Cubic IrZn6 from first principles

This crystal was modelled from RuZn6 (Fm-3m; itself a constructed crystal) by replacing Ru by Ir.

Method
We optimised the atoms and lattice with plane-wave r2SCAN in our DFT code, keeping the symmetry. For comparison we relaxed it with PBEsol (our DFT code).

Computing times, on virtual CPUs of a shared Intel Xeon server
Method | k-points | One run
r2SCAN (our DFT code) | 8×8×8 | 52 s on 1 CPU
PBEsol (our DFT code) | 8×8×8 | 24 s on 1 CPU
rSCAN (GPAW) | 8×8×8 | not given
TM (VASP) | 8×8×8 | not given
HSE06 (our DFT code) | 7×7×7 | 68 s on 4 CPUs
HISS (our DFT code) | 7×7×7 | 80 s on 4 CPUs
One run is the wall time to compute the 7-atom cell from scratch, at fixed geometry with those k-points, plus any analysis of its bands, orbitals and charges, which differs between methods.

The resistivity is only the part that phonons cause in a perfect, ordered crystal, by the Boltzmann equation with harmonic phonons and no thermal expansion. In tests, half of 74 compounds measured 1.1 to 2 times r2SCAN's value, or 1.2 to 2.1 times PBEsol's, in part from their defects. A quarter measured more, carbides often several times as much, and a few about a third less than was computed. Spin-orbit coupling is left out, and can matter with Ir: in tests with Ta, W, Re, Ir and Pt, leaving it out put the resistivity 4 to 36% low.

Structure
The crystal is cubic (Fm-3m). Its primitive cell in extended XYZ format, in Å:
7
Lattice="0 3.7395 3.7395 3.7395 0 3.7395 3.7395 3.7395 0" pbc="T T T"
Zn 0 1.87 1.87
Zn 1.87 3.74 1.87
Zn 3.74 1.87 1.87
Zn 1.87 0 1.87
Zn 1.87 1.87 3.74
Zn 1.87 1.87 0
Ir 0 0 0

Properties
Property | Method and value
Formation energy (eV/atom) | r2SCAN gives −0.157, PBEsol gives −0.121
Volume per atom (Å³) | r2SCAN gives 14.94, PBEsol gives 14.76
Resistivity from phonons at 300 K (mean over directions), in μΩ cm | r2SCAN gives 35.6, PBEsol gives 31.0
Bulk modulus (GPa) | PBEsol gives 128

It has no band gap in r2SCAN, and the states at the Fermi level are mainly Zn p and Ir d. It has none in HSE06 or HISS either.

Stability
At 0 K, r2SCAN finds no imaginary vibration in a supercell of 56 atoms.